Relaxed crystal structures

Ba2Sr2BeO5 (P-3m1), relaxed in r2SCAN:
{"group": "P-3m1", "cell": {"a": 3.703, "c": 15.394}, "sites": [["Ba", "2d", "1/3", "2/3", 0.1918], ["Sr", "2d", "1/3", "2/3", 0.5998], ["Be", "1a", 0, 0, 0], ["O", "1b", 0, 0, 0.5], ["O", "2c", 0, 0, 0.093], ["O", "2c", 0, 0, 0.3009]]}

Ba2Sr2BeO5 (Cmcm), relaxed in r2SCAN:
{"group": "Cmcm", "cell": {"a": 3.792, "b": 23.374, "c": 7.714}, "sites": [["Ba", "8f", 0, 0.6156, 0.9905], ["Sr", "4c", 0, 0.9992, 0.25], ["Sr", "4c", 0, 0.7635, 0.25], ["Be", "4c", 0, 0.1697, 0.25], ["O", "4b", 0, 0.5, 0], ["O", "4c", 0, 0.1034, 0.25], ["O", "8f", 0, 0.2037, 0.0814], ["O", "4c", 0, 0.8877, 0.25]]}

Ba2Sr2BeO5 (Cmcm), relaxed in r2SCAN:
{"group": "Cmcm", "cell": {"a": 3.643, "b": 24.451, "c": 7.688}, "sites": [["Sr", "8f", 0, 0.6134, 0.9913], ["Ba", "4c", 0, 0.9976, 0.25], ["Ba", "4c", 0, 0.7647, 0.25], ["Be", "4c", 0, 0.1658, 0.25], ["O", "4b", 0, 0.5, 0], ["O", "4c", 0, 0.1033, 0.25], ["O", "8f", 0, 0.1964, 0.0769], ["O", "4c", 0, 0.8853, 0.25]]}

Ba2Sr2BeO5 (P21/m), relaxed in r2SCAN:
{"group": "P2_1/m", "cell": {"a": 10.822, "b": 3.938, "c": 8.816, "beta": 108.12}, "sites": [["Ba", "2e", 0.9627, 0.25, 0.8121], ["Ba", "2e", 0.4447, 0.25, 0.7989], ["Sr", "2e", 0.3337, 0.25, 0.3677], ["Sr", "2e", 0.8505, 0.25, 0.3956], ["Be", "2e", 0.2548, 0.25, 0.9962], ["O", "2e", 0.2082, 0.25, 0.8088], ["O", "2e", 0.1558, 0.25, 0.0903], ["O", "2e", 0.402, 0.25, 0.0928], ["O", "2e", 0.0923, 0.25, 0.4119], ["O", "2e", 0.6264, 0.25, 0.4604]]}

Ba2Sr2BeO5 (I-42m), relaxed in r2SCAN:
{"group": "I-42m", "cell": {"a": 3.815, "c": 186.315}, "sites": [["Be", "2a", 0, 0, 0], ["Be", "2b", 0, 0, 0.5], ["O", "8i", 0.2512, 0.2512, 0.0051], ["Be", "8h", 0, 0.5, 0.0101], ["O", "8i", 0.2417, 0.7583, 0.0153], ["Be", "4e", 0, 0, 0.0194], ["O", "4e", 0, 0, 0.0278], ["Ba", "4e", 0, 0, 0.4727], ["Ba", "4e", 0, 0, 0.0429], ["O", "4e", 0, 0, 0.4569], ["O", "4e", 0, 0, 0.058], ["Ba", "4e", 0, 0, 0.4419], ["Ba", "4e", 0, 0, 0.0733], ["O", "4e", 0, 0, 0.4266], ["O", "4e", 0, 0, 0.0884], ["Ba", "4e", 0, 0, 0.4115], ["Ba", "4e", 0, 0, 0.1037], ["O", "4e", 0, 0, 0.3962], ["O", "4e", 0, 0, 0.1186], ["Ba", "4e", 0, 0, 0.3812], ["Ba", "4e", 0, 0, 0.1341], ["O", "4e", 0, 0, 0.3655], ["O", "4e", 0, 0, 0.1485], ["Sr", "4e", 0, 0, 0.3516], ["Sr", "4e", 0, 0, 0.162], ["O", "4e", 0, 0, 0.3381], ["O", "4e", 0, 0, 0.1755], ["Sr", "4e", 0, 0, 0.3245], ["Sr", "4e", 0, 0, 0.1891], ["O", "4e", 0, 0, 0.3109], ["O", "4e", 0, 0, 0.2026], ["Sr", "4e", 0, 0, 0.2974], ["Sr", "4e", 0, 0, 0.2161], ["O", "4e", 0, 0, 0.2839], ["O", "4e", 0, 0, 0.2297], ["Sr", "4e", 0, 0, 0.2703], ["Sr", "4e", 0, 0, 0.2432], ["O", "4e", 0, 0, 0.2568]]}

Ba2Sr2BeO5 (P-1), relaxed in r2SCAN:
{"group": "P-1", "cell": {"a": 5.212, "b": 5.194, "c": 13.352, "alpha": 88.36, "beta": 96.66, "gamma": 89.33}, "sites": [["Ba", "2i", 0.27, 0.7482, -0.012], ["Ba", "2i", 0.134, 0.2593, 0.7891], ["Sr", "2i", 0.0192, 0.7493, 0.5989], ["Sr", "2i", 0.5394, 0.2394, 0.5978], ["Be", "2i", 0.7746, 0.8525, 0.8486], ["O", "2i", 0.7616, 0.7439, 0.962], ["O", "2i", 0.0109, 0.7617, 0.797], ["O", "2i", 0.6352, 0.1165, 0.8214], ["O", "2i", 0.5077, 0.7411, 0.5818], ["O", "2i", 0.0383, 0.2471, 0.6004]]}

Ba2Sr2BeO5 (C2/m), relaxed in r2SCAN:
{"group": "C2/m", "cell": {"a": 11.225, "b": 5.441, "c": 11.679, "beta": 112.94}, "sites": [["Ba", "4i", 0.2106, 0.5, 0.8884], ["Ba", "4i", 0.1273, 0.5, 0.2026], ["Sr", "4i", 0.011, 0, 0.6522], ["Sr", "4i", 0.1736, 0.5, 0.5526], ["Be", "4i", 0.005, 0, 0.9067], ["O", "4g", 0, 0.2254, 0], ["O", "4i", 0.142, 0, 0.8742], ["O", "4i", 0.1309, 0, 0.2293], ["O", "4i", 0.0162, 0.5, 0.6575], ["O", "4i", 0.1749, 0, 0.5577]]}

Ba2Sr2BeO5 (Immm), relaxed in r2SCAN:
{"group": "Immm", "cell": {"a": 5.384, "b": 10.506, "c": 11.583}, "sites": [["Ba", "8l", 0, 0.3444, 0.3407], ["Sr", "4g", 0, 0.3196, 0], ["Sr", "4i", 0, 0, 0.3491], ["Be", "4i", 0, 0, 0.092], ["O", "4e", 0.2336, 0, 0], ["O", "4h", 0, 0.1696, 0.5], ["O", "4j", 0.5, 0, 0.3552], ["O", "8l", 0, 0.1373, 0.176]]}

Ba2Sr2BeO5 (P21/m), relaxed in r2SCAN:
{"group": "P2_1/m", "cell": {"a": 7.325, "b": 5.274, "c": 9.158, "beta": 100.98}, "sites": [["Ba", "2e", 0.197, 0.25, 0.8321], ["Ba", "2e", 0.7153, 0.25, 0.8252], ["Sr", "2e", 0.1097, 0.25, 0.4223], ["Sr", "2e", 0.5951, 0.25, 0.392], ["Be", "2e", 0.0258, 0.25, 0.1059], ["O", "2a", 0, 0, 0], ["O", "2e", 0.2545, 0.25, 0.2049], ["O", "2e", 0.8513, 0.25, 0.2107], ["O", "2e", 0.887, 0.25, 0.6], ["O", "2e", 0.4111, 0.25, 0.6082]]}

Ba2Sr2BeO5 (C2/m), relaxed in r2SCAN:
{"group": "C2/m", "cell": {"a": 11.23, "b": 5.433, "c": 43.131, "beta": 96.6}, "sites": [["Ba", "4i", 0.0707, 0.5, 0.0998], ["Ba", "4i", 0.7884, 0.5, 0.1188], ["Ba", "4i", 0.5642, 0.5, 0.0444], ["Ba", "4i", 0.8573, 0.5, 0.0206], ["Ba", "4i", 0.234, 0.5, 0.186], ["Ba", "4i", 0.5152, 0.5, 0.1669], ["Ba", "4i", 0.7409, 0.5, 0.2412], ["Ba", "4i", 0.4494, 0.5, 0.2661], ["Sr", "4i", 0.6602, 0, 0.3002], ["Sr", "4i", 0.8727, 0.5, 0.3257], ["Sr", "4i", 0.0828, 0, 0.3522], ["Sr", "4i", 0.296, 0.5, 0.3795], ["Sr", "4i", 0.5077, 0, 0.4062], ["Sr", "4i", 0.7197, 0.5, 0.4329], ["Sr", "4i", 0.9319, 0, 0.4598], ["Sr", "4i", 0.144, 0.5, 0.4866], ["Be", "4i", 0.8924, 0, 0.096], ["Be", "4i", 0.7902, 0, 0.0488], ["Be", "4i", 0.4093, 0, 0.1895], ["Be", "4i", 0.5111, 0, 0.2366], ["O", "8j", 0.8564, 0.2265, 0.0708], ["O", "8j", 0.4442, 0.2268, 0.215], ["O", "4i", 0.045, 0, 0.1063], ["O", "4i", 0.8116, 0, 0.1264], ["O", "4i", 0.639, 0, 0.0427], ["O", "4i", 0.8517, 0, 0.0133], ["O", "4i", 0.2574, 0, 0.1791], ["O", "4i", 0.4914, 0, 0.1595], ["O", "4i", 0.6622, 0, 0.2427], ["O", "4i", 0.4535, 0, 0.2725], ["O", "4i", 0.6635, 0.5, 0.299], ["O", "4i", 0.8708, 0, 0.3256], ["O", "4i", 0.0832, 0.5, 0.3528], ["O", "4i", 0.2956, 0, 0.3792], ["O", "4i", 0.5077, 0.5, 0.4061], ["O", "4i", 0.7199, 0, 0.433], ["O", "4i", 0.9318, 0.5, 0.4598], ["O", "4i", 0.1439, 0, 0.4866]]}

Ba2Sr2BeO5 (P212121), relaxed in r2SCAN:
{"group": "P2_12_12_1", "cell": {"a": 13.672, "b": 3.746, "c": 13.635}, "sites": [["Ba", "4a", 0.1843, 0.237, 0.9221], ["Sr", "4a", 0.531, 0.2581, 0.5362], ["Ba", "4a", 0.1242, 0.2515, 0.2236], ["Sr", "4a", 0.4101, 0.2226, 0.1868], ["Be", "4a", 0.7458, 0.2815, 0.3953], ["O", "4a", 0.4486, 0.2659, 0.8486], ["O", "4a", 0.4628, 0.1955, 0.3622], ["O", "4a", 0.6772, 0.4973, 0.4617], ["O", "4a", 0.8514, 0.203, 0.4324], ["O", "4a", 0.7175, 0.2171, 0.2842]]}

Ba2Sr2BeO5 (P-1), relaxed in r2SCAN:
{"group": "P-1", "cell": {"a": 6.153, "b": 5.445, "c": 43.123, "alpha": 91.07, "beta": 95.91, "gamma": 65.33}, "sites": [["Ba", "2i", 0.1752, 0.3797, 0.099], ["Ba", "2i", 0.5913, 0.6869, 0.12], ["Ba", "2i", 0.1341, 0.9453, 0.0438], ["Ba", "2i", 0.7177, 0.6374, 0.0223], ["Ba", "2i", 0.4454, 0.2693, 0.1862], ["Ba", "2i", 0.027, -0.0365, 0.1654], ["Ba", "2i", 0.4889, 0.7066, 0.2412], ["Ba", "2i", 0.9105, 0.0086, 0.2651], ["Sr", "2i", 0.334, 0.2976, 0.3008], ["Sr", "2i", 0.757, 0.5933, 0.3254], ["Sr", "2i", 0.1748, 0.8867, 0.3521], ["Sr", "2i", 0.6004, 0.179, 0.3795], ["Sr", "2i", 0.0213, 0.4727, 0.4062], ["Sr", "2i", 0.4438, 0.7663, 0.4328], ["Sr", "2i", 0.8665, 0.0595, 0.4598], ["Sr", "2i", 0.289, 0.3532, 0.4866], ["Be", "2i", 0.7601, 0.0943, 0.0952], ["Be", "2i", 0.5518, 0.2286, 0.0475], ["Be", "2i", 0.85, 0.56, 0.1899], ["Be", "2i", 0.056, 0.4268, 0.2371], ["O", "2i", 0.7248, 0.3471, 0.0719], ["O", "2i", 0.5887, 0.9746, 0.0705], ["O", "2i", 1.007, 0.6898, 0.2151], ["O", "2i", 0.8842, 0.3074, 0.2137], ["O", "2i", 0.0597, 0.8952, 0.1033], ["O", "2i", 0.6194, 0.1817, 0.128], ["O", "2i", 0.2518, 0.4285, 0.0397], ["O", "2i", 0.6908, 0.1422, 0.0144], ["O", "2i", 0.5496, 0.7544, 0.1811], ["O", "2i", 0.9968, 0.4699, 0.1577], ["O", "2i", 0.3559, 0.2313, 0.2444], ["O", "2i", 0.9268, 0.5056, 0.2717], ["O", "2i", 0.3378, 0.7857, 0.2993], ["O", "2i", 0.7545, 0.0919, 0.3253], ["O", "2i", 0.1752, 0.3815, 0.353], ["O", "2i", 0.5996, 0.6789, 0.379], ["O", "2i", 0.0214, 0.9707, 0.4062], ["O", "2i", 0.4445, 0.2659, 0.4329], ["O", "2i", 0.866, 0.5592, 0.4598], ["O", "2i", 0.2889, 0.8534, 0.4865]]}

Ba2Sr2BeO5 (P-1), relaxed in r2SCAN:
{"group": "P-1", "cell": {"a": 6.19, "b": 5.428, "c": 11.664, "alpha": 88.2, "beta": 110.28, "gamma": 65.66}, "sites": [["Ba", "2i", 0.4197, 0.268, 0.8895], ["Ba", "2i", 0.2509, 0.3819, 0.203], ["Sr", "2i", 0.0224, 0.9801, 0.6526], ["Sr", "2i", 0.3479, 0.3261, 0.5533], ["Be", "2i", 0.0088, 0.9786, 0.9068], ["O", "2i", 0.0619, 0.1906, -0.0024], ["O", "2i", 0.2739, 0.7977, 0.8756], ["O", "2i", 0.2606, 0.8698, 0.2295], ["O", "2i", 0.0313, 0.468, 0.6564], ["O", "2i", 0.3516, 0.8278, 0.559]]}

Ba2Sr2BeO5 (P-1), relaxed in r2SCAN+rVV10:
{"group": "P-1", "cell": {"a": 6.144, "b": 5.396, "c": 11.623, "alpha": 88.15, "beta": 110.09, "gamma": 65.75}, "sites": [["Ba", "2i", 0.4145, 0.2689, 0.8897], ["Ba", "2i", 0.2563, 0.3799, 0.2027], ["Sr", "2i", 0.0206, 0.9798, 0.6522], ["Sr", "2i", 0.348, 0.3262, 0.5537], ["Be", "2i", 0.0087, 0.9785, 0.9067], ["O", "2i", 0.0624, 0.1917, -0.0026], ["O", "2i", 0.2751, 0.7987, 0.8751], ["O", "2i", 0.262, 0.8701, 0.2293], ["O", "2i", 0.0296, 0.4693, 0.6564], ["O", "2i", 0.3517, 0.8274, 0.5593]]}

Ba2Sr2BeO5 (P212121), relaxed in r2SCAN+rVV10:
{"group": "P2_12_12_1", "cell": {"a": 13.517, "b": 3.708, "c": 13.68}, "sites": [["Ba", "4a", 0.184, 0.2441, 0.9203], ["Sr", "4a", 0.5331, 0.2437, 0.536], ["Ba", "4a", 0.1245, 0.2625, 0.2223], ["Sr", "4a", 0.411, 0.2319, 0.1866], ["Be", "4a", 0.7453, 0.2959, 0.397], ["O", "4a", 0.4461, 0.2506, 0.8478], ["O", "4a", 0.4617, 0.2093, 0.3622], ["O", "4a", 0.6761, 0.522, 0.4617], ["O", "4a", 0.8518, 0.2174, 0.4343], ["O", "4a", 0.7171, 0.229, 0.2862]]}

Ba2Sr2BeO5 (Pmc21), relaxed in r2SCAN:
{"group": "Pmc2_1", "cell": {"a": 5.284, "b": 17.439, "c": 7.411}, "sites": [["Ba", "2a", 0, 0.0387, 0], ["Ba", "2a", 0, 0.2818, 0.1593], ["Ba", "2b", 0.5, 0.1639, 0.4087], ["Ba", "2b", 0.5, 0.1799, 0.885], ["Sr", "2a", 0, 0.2989, 0.6531], ["Sr", "2a", 0, 0.4981, 0.1551], ["Sr", "2b", 0.5, 0.3949, 0.405], ["Sr", "2b", 0.5, 0.3971, 0.9052], ["Be", "2a", 0, 0.1297, 0.656], ["Be", "2b", 0.5, 0.0232, 0.6674], ["O", "2a", 0, 0.1798, 0.4689], ["O", "2a", 0, 0.1836, 0.8492], ["O", "2a", 0, 0.3965, 0.9085], ["O", "2a", 0, 0.3971, 0.4021], ["O", "2b", 0.5, 0.0641, 0.1349], ["O", "2b", 0.5, 0.2885, 0.157], ["O", "2b", 0.5, 0.2977, 0.6548], ["O", "2b", 0.5, 0.5, 0.6553], ["O", "4c", 0.2524, 0.0709, 0.6712]]}

Ba2BeO3 (P-1), relaxed in r2SCAN:
{"group": "P-1", "cell": {"a": 5.954, "b": 5.689, "c": 7.518, "alpha": 90.03, "beta": 121.8, "gamma": 64.49}, "sites": [["Ba", "2i", 0.6515, 0.1589, 0.1892], ["Ba", "2i", 0.1677, 0.4179, 0.3408], ["Be", "2i", 0.2247, 0.8771, 0.1709], ["O", "2i", 0.0713, 0.1796, 0.0065], ["O", "2i", 0.5715, 0.6565, 0.2282], ["O", "2i", 0.237, 0.8903, 0.3984]]}

Ba2Sr2BeO5 (Pmc21), relaxed in r2SCAN+rVV10:
{"group": "Pmc2_1", "cell": {"a": 5.268, "b": 17.369, "c": 7.368}, "sites": [["Ba", "2a", 0, 0.0392, 0], ["Ba", "2a", 0, 0.281, 0.1572], ["Ba", "2b", 0.5, 0.1641, 0.4071], ["Ba", "2b", 0.5, 0.1801, 0.8836], ["Sr", "2a", 0, 0.2991, 0.6503], ["Sr", "2a", 0, 0.4981, 0.1522], ["Sr", "2b", 0.5, 0.395, 0.4018], ["Sr", "2b", 0.5, 0.3969, 0.9029], ["Be", "2a", 0, 0.1298, 0.6542], ["Be", "2b", 0.5, 0.0231, 0.6665], ["O", "2a", 0, 0.1796, 0.4654], ["O", "2a", 0, 0.1841, 0.8477], ["O", "2a", 0, 0.3964, 0.9059], ["O", "2a", 0, 0.3972, 0.3991], ["O", "2b", 0.5, 0.0644, 0.1333], ["O", "2b", 0.5, 0.2888, 0.1546], ["O", "2b", 0.5, 0.2972, 0.6514], ["O", "2b", 0.5, 0.4998, 0.6525], ["O", "4c", 0.2522, 0.071, 0.6702]]}
